Relaxed surfaces of Ca3SbN (P63/mmc)

Miller indices refer to the conventional cell with roughly a = 6.9 Å, c = 17.1 Å. A slab's termination, or an adsorbate's site, needn't be the most stable one. Unless it was free, the lattice is the bulk crystal's, which may come from another functional.

A (10-10) slab (36 Ca, 12 N and 12 Sb atoms), relaxed in r2SCAN:
60
Lattice="6.8683 0 0 0 17.0004 0 0 0 26.7478" pbc="T T F"
Ca 1.475 4.25 7.702
Ca 5.394 4.25 7.702
N 0 2.759 8.493
N 0 5.741 8.493
Sb 0 9.982 8.604
Ca 3.434 10.274 8.648
Ca 3.434 15.226 8.648
Sb 0 15.519 8.604
Ca 1.585 1.184 9.345
Ca 5.283 1.184 9.345
Ca 1.585 7.316 9.345
Ca 5.283 7.316 9.345
Sb 3.434 4.25 10.185
N 3.434 8.574 10.244
N 3.434 16.927 10.244
Ca 0 12.75 10.35
Ca 0 4.25 10.36
Sb 3.434 12.75 10.633
Ca 1.675 9.916 11.452
Ca 5.194 9.916 11.452
Ca 1.675 15.585 11.452
Ca 5.194 15.585 11.452
Ca 3.434 1.406 12.274
Ca 3.434 7.094 12.274
Sb 0 1.484 12.352
Sb 0 7.016 12.352
N 0 11.176 12.516
N 0 14.325 12.516
Ca 1.564 12.75 13.271
Ca 5.304 12.75 13.271
Ca 1.87 4.25 13.477
Ca 4.998 4.25 13.477
N 3.434 2.676 14.232
N 3.434 5.824 14.232
Sb 3.434 9.984 14.396
Sb 3.434 15.516 14.396
Ca 0 9.907 14.474
Ca 0 15.594 14.474
Ca 1.759 1.416 15.296
Ca 5.109 1.416 15.296
Ca 1.759 7.084 15.296
Ca 5.109 7.084 15.296
Sb 0 4.25 16.115
Ca 3.434 4.25 16.398
Ca 3.434 12.75 16.388
N 0 0.073 16.504
N 0 8.427 16.504
Sb 0 12.75 16.563
Ca 1.849 9.685 17.403
Ca 5.02 9.685 17.403
Ca 1.849 15.816 17.403
Ca 5.02 15.816 17.403
Sb 3.434 1.481 18.143
Ca 0 1.774 18.099
Ca 0 6.726 18.099
Sb 3.434 7.019 18.143
N 3.434 11.259 18.254
N 3.434 14.241 18.254
Ca 1.959 12.75 19.046
Ca 4.909 12.75 19.046

A (10-11) slab (72 Ca, 24 N and 24 Sb atoms), relaxed in r2SCAN:
120
Lattice="13.7365 0 0 3.4341 18.0109 0 0 0 26.2487" pbc="T T F"
N 13.784 7.99 7.946
Ca 6.871 14.862 8.086
Ca 13.732 14.936 8.079
Sb 3.462 15.214 8.129
Sb 10.3 15.23 8.153
Ca 13.53 5.987 8.36
Ca 1.883 8.843 8.414
Sb 10.131 5.912 8.93
Sb 3.692 5.95 8.855
Ca 8.777 9.005 9.046
Ca 12.319 9.1 8.997
Sb 6.911 11.775 9.015
Ca 1.547 2.983 9.079
Ca 5.313 2.969 9.136
Ca 12.154 2.952 9.126
Ca 5.177 9.036 9.095
Sb 13.747 12.017 9.135
Ca 3.419 12.14 9.061
Ca 10.366 12.159 9.095
Ca 8.454 2.955 9.172
Ca 6.915 5.977 9.184
N 6.872 1.285 9.432
N 13.74 1.281 9.4
Ca 5.029 17.525 9.661
Ca 8.716 17.517 9.667
Ca 11.89 17.52 9.702
Ca 15.613 17.506 9.68
N 6.873 15.993 10.145
N 13.723 4.206 10.198
N 3.483 9.893 10.155
N 10.327 9.922 10.248
N 13.745 16.05 10.157
N 6.883 4.142 10.407
Ca 5.095 14.409 10.884
Ca 8.631 14.407 10.885
Ca 12.019 14.413 10.899
Ca 15.458 14.371 10.868
N 3.43 12.792 11.378
N 10.311 12.828 11.416
Ca 15.559 11 11.52
Sb 3.432 2.012 11.591
Ca 6.857 1.977 11.62
Ca 13.746 2.039 11.59
Ca 1.648 5.19 11.588
Ca 3.31 7.992 11.627
Ca 4.993 11.093 11.646
Ca 8.749 11.094 11.646
Sb 10.308 2.027 11.661
Ca 12.073 5.154 11.671
Ca 10.427 8.009 11.747
Sb 6.909 8.088 11.714
Ca 11.915 11.11 11.669
Ca 5.096 5.045 11.773
Ca 8.657 5.022 11.826
Sb 13.717 8.152 11.955
Ca 6.86 16.79 12.524
Ca 13.791 16.837 12.55
Sb 3.439 16.786 12.629
Sb 10.304 16.802 12.679
N 3.401 6.065 13.085
N 10.335 6.053 13.163
Sb 6.867 13.327 13.569
Sb 13.731 13.343 13.62
Ca 3.38 13.291 13.699
Ca 10.31 13.339 13.725
Sb 13.756 3.966 14.294
Ca 5.08 7.096 14.423
Sb 6.828 4.03 14.535
Ca 3.309 4.108 14.501
Ca 8.64 7.073 14.476
Ca 1.821 1.008 14.58
Ca 4.988 1.024 14.602
Ca 8.743 1.025 14.603
Ca 10.427 4.126 14.621
Ca 1.664 6.964 14.578
Sb 3.429 10.091 14.588
Ca 6.88 10.141 14.629
Ca 11.914 1.118 14.728
Ca 12.088 6.927 14.661
Sb 10.305 10.106 14.657
Ca 13.727 10.079 14.659
N 6.859 17.301 14.833
N 13.741 17.337 14.87
Ca 5.151 15.716 15.35
Ca 8.54 15.722 15.364
Ca 12.075 15.72 15.364
Ca 15.449 15.758 15.38
N 6.854 7.976 15.842
N 3.41 2.195 16.001
N 10.254 2.225 16.094
N 13.75 7.912 16.051
N 3.426 14.079 16.092
N 10.298 14.135 16.104
Ca 5.281 12.609 16.546
Ca 8.454 12.612 16.582
Ca 12.142 12.604 16.588
Ca 15.294 12.622 16.569
N 6.864 10.833 16.817
N 13.733 10.837 16.849
Sb 13.726 0.101 17.114
Ca 6.822 6.141 17.065
Ca 8.423 9.149 17.113
Ca 5.283 9.163 17.077
Ca 15.319 9.166 17.123
Sb 6.826 0.343 17.234
Ca 4.96 3.112 17.203
Ca 8.56 3.081 17.154
Ca 12.19 9.135 17.169
Ca 6.804 17.97 17.153
Ca 13.752 17.988 17.188
Ca 1.417 3.018 17.252
Sb 3.605 6.206 17.319
Sb 10.044 6.168 17.394
Ca 11.853 3.274 17.834
Ca 13.943 6.131 17.889
Sb 6.871 14.899 18.095
Sb 13.708 14.915 18.119
Ca 3.439 15.193 18.17
Ca 10.299 15.267 18.162
N 13.689 4.128 18.303

A (10-12) slab (54 Ca, 18 N and 18 Sb atoms), relaxed in r2SCAN with the first 44 atoms held:
90
Lattice="6.8683 0 0 0 20.7493 0 0 0 31.3019" pbc="T T F"
Ca 1.72 4.123 12.383
Ca 5.149 4.123 12.383
N 3.434 19.819 12.479
Ca 3.434 17.508 13.076
Sb 3.434 7.036 13.214
Sb 0 10.436 13.173
Ca 3.434 10.518 13.234
Ca 0 13.93 13.194
Sb 0 17.411 13.214
Sb 3.434 14.011 13.255
Ca 0 6.94 13.352
N 0 4.628 13.949
Ca 1.714 20.325 14.045
Ca 5.154 20.325 14.045
Ca 0 2.415 14.824
Sb 3.434 2.5 14.88
Ca 1.571 5.38 15.582
Ca 5.297 5.38 15.582
Ca 1.72 12.222 15.635
Ca 5.149 12.222 15.635
N 0 13.866 15.574
N 0 0.144 15.651
N 0 7.171 15.728
Ca 1.72 8.815 15.667
Ca 5.149 8.815 15.667
N 3.434 10.519 15.651
Ca 1.571 15.658 15.72
Ca 5.297 15.658 15.72
Sb 3.434 18.537 16.422
Ca 0 18.622 16.478
Ca 1.714 0.712 17.257
Ca 5.154 0.712 17.257
N 0 16.409 17.353
Ca 0 14.097 17.95
Sb 3.434 7.026 18.047
Sb 0 3.626 18.088
Ca 0 7.107 18.108
Ca 3.434 10.52 18.068
Sb 0 10.601 18.129
Sb 3.434 14.001 18.088
Ca 3.434 3.53 18.226
N 3.434 1.218 18.823
Ca 1.72 16.915 18.918
Ca 5.149 16.915 18.918
Ca 1.604 7.697 7.765
Ca 5.265 7.697 7.765
Sb 0 10.363 8.345
Ca 3.434 17 8.34
Ca 0 14.009 8.383
Ca 3.434 10.614 8.493
Sb 3.434 13.838 8.537
Sb 0 17.36 8.569
N 3.434 8.081 8.829
Ca 3.434 5.423 9.853
Sb 0 6.085 9.94
N 3.434 17.318 10.628
Ca 1.86 8.801 10.755
Ca 5.008 8.801 10.755
Ca 1.722 12.262 10.807
Ca 5.146 12.262 10.807
N 0 13.886 10.764
Ca 1.699 15.638 10.768
Ca 5.169 15.638 10.768
N 3.434 10.528 10.85
Ca 1.767 19.039 10.873
Ca 5.101 19.039 10.873
N 3.434 3.651 11.068
Ca 3.434 1.425 11.501
Sb 0 1.122 11.707
Sb 0 20.051 19.741
Ca 3.434 19.575 19.808
N 3.434 17.397 20.234
Ca 1.854 1.944 20.328
Ca 5.014 1.944 20.328
Ca 1.712 5.409 20.419
Ca 5.156 5.409 20.419
N 0 7.064 20.43
N 3.434 3.801 20.544
Ca 1.583 8.881 20.514
Ca 5.285 8.881 20.514
N 3.434 10.401 20.568
Ca 1.857 12.321 20.55
Ca 5.012 12.321 20.55
Sb 0 14.978 21.331
Ca 3.434 15.685 21.493
N 3.434 13 22.436
Ca 3.434 10.697 22.837
Sb 0 10.756 22.931
Ca 1.632 13.481 23.581
Ca 5.237 13.481 23.581

A (11-23) slab (72 Ca, 24 N and 24 Sb atoms), relaxed in r2SCAN with the first 57 atoms held:
120
Lattice="11.8962 0 0 5.9481 19.8785 0 0 0 28.2888" pbc="T T F"
Ca 3.058 10.09 11.806
Ca 6.116 0.075 11.931
Sb 11.896 0.075 11.931
Ca 6.938 3.415 11.944
Ca 12.886 3.413 11.949
Ca 7.928 6.675 11.915
Sb 7.931 13.266 11.894
Ca 13.876 13.353 11.947
Ca 6.938 16.616 11.913
Ca 12.886 16.613 11.918
Sb 13.879 6.762 11.968
Ca 9.006 9.939 12.056
N 9.913 7.797 12.595
N 7.931 1.402 12.735
N 11.896 14.539 12.665
Ca 14.786 19.139 13.275
Sb 3.965 2.437 13.363
Ca 9.917 2.524 13.415
Ca 4.958 5.787 13.382
Ca 10.906 5.784 13.386
Sb 5.948 9.124 13.4
Ca 11.728 9.124 13.4
Ca 4.958 12.462 13.417
Ca 10.906 12.465 13.413
Ca 9.917 15.725 13.384
Sb 15.862 15.812 13.436
Ca 8.838 18.988 13.524
N 11.896 3.71 14.134
N 7.931 16.847 14.064
N 9.913 10.452 14.204
Ca 9.006 8.31 14.743
Sb 13.879 11.487 14.831
Ca 0.99 1.636 14.881
Ca 6.938 1.633 14.886
Ca 1.98 4.896 14.852
Sb 7.931 4.982 14.905
Ca 7.928 11.574 14.884
Ca 6.938 14.833 14.855
Ca 12.886 14.836 14.85
Ca 6.116 18.174 14.868
Sb 11.896 18.174 14.868
Ca 3.058 8.159 14.993
N 3.965 6.018 15.532
N 5.948 12.759 15.602
N 7.931 19.501 15.672
Ca 8.838 17.359 16.212
Sb 9.913 0.658 16.299
Ca 4.958 4.004 16.323
Ca 10.906 4.007 16.319
Ca 5.78 7.345 16.336
Sb 11.896 7.345 16.336
Ca 4.958 10.685 16.35
Ca 15.865 13.945 16.321
Ca 3.968 0.744 16.352
Ca 10.906 10.682 16.354
Sb 9.913 14.032 16.373
Ca 14.786 17.208 16.461
Ca 3.005 2.42 7.7
Ca 9.891 19.196 7.824
N 2.075 0.342 8.276
Ca 13.979 8.701 8.797
Ca 12.783 4.976 8.938
Sb 5.842 1.547 8.987
Ca 7.072 18.005 8.992
Ca 12.184 1.663 9.064
Ca 12.847 18.15 9.145
Ca 14.75 11.895 9.238
Sb 13.854 15.089 9.153
N 2.039 3.109 9.692
N 3.937 9.601 9.688
N 13.325 6.898 9.91
N 5.853 16.497 9.955
Ca 5.089 14.4 10.332
Ca 2.918 0.925 10.468
Ca 4.134 4.18 10.451
Sb 10.041 4.236 10.516
Ca 4.841 7.523 10.465
Sb 11.961 10.783 10.514
Ca 5.713 10.916 10.468
Ca 10.951 14.193 10.493
Ca 15.818 17.369 10.525
Ca 8.759 1 10.587
Ca 11.122 7.523 10.558
Sb 9.956 17.579 10.557
N 13.883 18.681 11.048
N 4.011 12.268 11.186
N 5.842 5.55 11.302
N 5.943 1.984 17.108
N 13.825 15.107 17.09
N 3.971 8.625 17.214
Ca 7.904 3.144 17.749
Ca 3.118 6.45 17.689
Sb 5.817 16.559 17.745
Ca 12.872 19.788 17.738
Ca 8.99 6.441 17.806
Sb 7.87 9.643 17.753
Ca 13.9 9.914 17.778
Ca 6.89 13.115 17.78
Ca 11.989 16.422 17.792
Ca 7.208 19.633 17.811
Sb 1.919 3.166 17.868
Ca 12.741 12.907 17.936
N 11.961 10.8 18.326
N 9.957 4.274 18.517
N 13.854 17.669 18.905
Ca 10.873 2.331 19.084
Ca 4.957 9.169 19.141
Sb 3.979 12.22 19.109
Ca 14.968 15.432 19.062
Sb 10.057 18.883 19.084
Ca 4.972 2.215 19.248
Sb 6 5.663 19.232
Ca 11.622 5.758 19.238
Ca 15.752 18.785 19.214
Ca 10.777 9.261 19.299
N 9.771 6.939 20.024
Ca 8.805 4.726 20.501
Ca 7.907 7.929 20.468
Sb 8.234 1.398 20.558
Ca 12.654 18.516 20.647

A (11-20) slab (108 Ca, 36 N and 36 Sb atoms), relaxed in r2SCAN:
180
Lattice="20.7493 0 0 7.1084 19.4937 0 0 0 25.3277" pbc="T T F"
Ca 10.915 1.641 7.715
Ca 12.222 4.927 7.743
Ca 16.126 4.906 7.82
Ca 15.572 14.583 7.764
Ca 16.937 18.022 7.766
Ca 6.352 3.073 7.873
Ca 1.824 4.868 7.876
Ca 7.738 6.787 7.932
Ca 11.649 14.568 7.945
Ca 26.074 14.614 7.859
Ca 2.12 0.041 8.1
Ca 11.874 9.703 8.133
N 7.052 4.879 9.02
N 14.126 4.953 8.979
Ca 22.983 13.59 8.968
N 13.651 14.576 8.985
Ca 18.928 15.304 9.021
N 16.269 16.387 9.01
N 11.502 3.211 9.111
Sb 8.128 0.821 9.173
Ca 13.906 2.534 9.23
Sb 3.585 2.573 9.239
N 20.822 4.706 9.243
Ca 21.001 7.173 9.196
Sb 17.393 7.282 9.248
Ca 6.882 12.297 9.233
Sb 17.233 12.447 9.223
N 25.342 12.982 9.217
Sb 19.646 18.796 9.154
N 0.307 0.023 9.324
Sb 17.155 2.408 9.285
Ca 20.537 2.409 9.252
N 2.496 6.422 9.321
Sb 10.569 7.13 9.301
N 7.063 14.685 9.301
Sb 24.497 16.91 9.284
Ca 7.178 17.018 9.349
Ca 13.921 16.971 9.277
Ca 4.705 5.907 9.377
Ca 14.1 7.398 9.392
Sb 6.093 8.891 9.392
N 13.673 9.736 9.402
Sb 21.929 10.387 9.407
Sb 10.497 12.117 9.421
Ca 13.846 12.133 9.424
N 20.925 14.557 9.418
Sb 10.646 17.113 9.395
Ca 9.26 4.08 9.462
Ca 15.91 9.818 10.39
Ca 25.998 19.422 10.462
Ca 19.017 4.904 10.742
Ca 24.778 11.236 10.678
Ca 20.303 12.84 10.692
Ca 21.677 16.207 10.659
Ca 12.277 4.798 10.845
Ca 15.729 14.754 10.808
Ca 22.46 4.914 10.907
Ca 2.975 8.151 10.906
Ca 19.137 9.773 10.932
Ca 26.017 14.472 10.866
Ca 8.782 14.565 10.918
Ca 22.766 19.363 10.914
Ca 10.983 1.587 11.011
Ca 15.714 4.853 10.973
Ca 16.925 17.905 10.976
Ca 12.174 14.64 11.097
Ca 5.016 0.109 11.188
Ca 6.321 3.334 11.186
Ca 7.517 6.512 11.215
Ca 8.858 9.669 11.158
Ca 1.487 0.006 11.34
Ca 12.424 9.785 11.41
N 17.204 9.694 12.427
N 17.437 0.035 12.49
Ca 17.464 2.431 12.536
Ca 17.361 7.308 12.511
Ca 17.472 12.046 12.485
Ca 24.356 17.162 12.515
Sb 20.799 2.552 12.641
N 17.33 4.861 12.627
N 19.741 11.442 12.588
N 21.97 17.784 12.604
Ca 19.797 18.605 12.58
N 10.375 0 12.664
Ca 8.061 0.888 12.747
N 5.888 1.71 12.723
Sb 13.817 2.415 12.669
Sb 9.403 4.045 12.664
Sb 4.643 5.661 12.655
Sb 13.813 7.071 12.658
Sb 20.777 7.309 12.659
N 8.117 8.052 12.74
Ca 5.823 8.973 12.676
N 3.554 9.747 12.664
Ca 22.035 10.521 12.652
Sb 7.081 12.184 12.669
Sb 14.044 12.423 12.67
Sb 23.215 13.833 12.672
N 10.528 14.632 12.701
Sb 18.455 15.449 12.664
Sb 7.059 16.941 12.687
Sb 14.041 17.079 12.659
Ca 3.502 2.331 12.813
Ca 10.386 7.448 12.843
Ca 10.497 12.186 12.817
Ca 10.393 17.063 12.791
N 10.42 19.459 12.837
N 10.654 9.8 12.9
Ca 15.434 9.709 13.918
Ca 26.371 19.488 13.988
Ca 20.341 12.982 14.113
Ca 21.537 16.159 14.142
Ca 22.842 19.385 14.14
Ca 15.683 4.853 14.23
Ca 19 9.825 14.17
Ca 16.875 17.907 14.316
Ca 5.092 0.13 14.413
Ca 10.933 1.588 14.352
Ca 19.076 4.928 14.41
Ca 8.72 9.721 14.396
Ca 24.883 11.343 14.421
Ca 5.398 14.58 14.421
Ca 12.144 14.64 14.355
Ca 12.128 4.74 14.52
Ca 1.841 5.022 14.461
Ca 15.58 14.696 14.483
Ca 7.554 6.653 14.636
Ca 3.08 8.258 14.649
Ca 8.841 14.589 14.586
Ca 6.181 3.287 14.669
Ca 1.86 0.071 14.865
Ca 11.948 9.676 14.937
Sb 17.212 2.381 15.932
N 6.932 4.937 15.91
Ca 14.012 7.361 15.904
Sb 17.361 7.376 15.906
Sb 5.929 9.106 15.92
N 14.185 9.758 15.926
Sb 21.765 10.603 15.936
Ca 13.757 12.095 15.936
Ca 18.598 15.414 15.865
Ca 20.679 2.476 15.979
Sb 3.36 2.584 16.043
N 20.795 4.809 16.027
Sb 17.289 12.364 16.026
N 25.362 13.072 16.007
Ca 23.153 13.587 15.95
Sb 10.703 17.086 16.043
N 27.551 19.471 16.004
Ca 13.937 2.522 16.051
N 2.516 6.512 16.111
Sb 10.625 7.047 16.105
Ca 20.976 7.196 16.095
Sb 10.465 12.211 16.08
Ca 6.857 12.32 16.132
N 7.036 14.788 16.085
Sb 24.272 16.921 16.089
Ca 13.952 16.96 16.098
Ca 7.321 17.085 16.076
Sb 8.211 0.698 16.173
N 16.356 16.283 16.216
Sb 19.73 18.673 16.154
N 11.589 3.107 16.318
Ca 8.93 4.189 16.306
N 14.206 4.917 16.343
N 13.732 14.541 16.348
N 20.806 14.615 16.308
Ca 4.875 5.904 16.359
Ca 15.983 9.791 17.195
Ca 25.737 19.452 17.227
Ca 16.208 4.925 17.382
Ca 20.12 12.707 17.395
Ca 1.784 4.88 17.468
Ca 11.731 14.588 17.508
Ca 26.034 14.626 17.451
Ca 21.505 16.421 17.455
Ca 10.921 1.472 17.562
Ca 12.285 4.911 17.563
Ca 15.636 14.566 17.585
Ca 16.942 17.853 17.613
